Relaxed point defects in Hf2CAl (Cmcm)

Each is one defect in a periodic cell, named by the atoms that it adds and removes. Nearby atoms may have rearranged, and its site needn't be the most stable one. Unless it was free, the lattice is the bulk crystal's, which may come from another functional.

One interstitial He atom (Al12C12HeHf24), relaxed in r2SCAN with the lattice free:
49
Lattice="0 0 -9.04 -9.7808 0 0 4.8904 8.7289 4.52" pbc="T T T"
Al -6.526 0.659 -7.964
Al -9.306 0.762 -7.964
Al -3.746 0.762 -7.964
Hf -1.635 1.896 -5.671
C -6.526 3.461 -5.699
C -3.269 3.459 -5.699
C -0.001 3.459 -5.699
Hf -4.896 5.041 -5.706
Hf 1.625 5.041 -5.706
Hf -1.635 5.051 -5.705
Hf -8.145 1.873 -5.604
Hf -4.906 1.873 -5.604
Al -6.526 0.644 -3.444
Al -3.228 0.659 -3.444
Al -0.043 0.659 -3.444
Hf -6.526 3.627 -3.444
Hf -3.26 3.644 -3.444
Hf -0.01 3.644 -3.444
C -4.891 5.22 -3.444
C -1.635 5.23 -3.444
C 1.62 5.22 -3.444
Hf -3.263 6.807 -3.443
Hf -0.007 6.807 -3.443
Hf 3.255 6.76 -3.444
He 3.255 8.725 -3.446
Hf -8.145 1.873 -1.284
Hf -4.906 1.873 -1.284
Hf -1.635 1.896 -1.217
C -6.526 3.461 -1.189
C -3.269 3.459 -1.189
C -0.001 3.459 -1.189
Hf -4.896 5.041 -1.181
Hf 1.625 5.041 -1.181
Hf -1.635 5.051 -1.182
Al -4.902 8.01 -1.182
Al -1.635 8.001 -1.167
Al 1.631 8.01 -1.182
Hf -6.526 3.619 1.076
Hf -3.254 3.632 1.076
Hf -0.017 3.632 1.076
C -4.898 5.191 1.076
C -1.635 5.22 1.076
C 1.627 5.191 1.076
Hf -3.278 6.824 1.076
Hf 0.007 6.824 1.076
Hf 3.255 6.8 1.077
Al -4.9 8.01 3.334
Al -1.635 8.001 3.32
Al 1.63 8.01 3.334
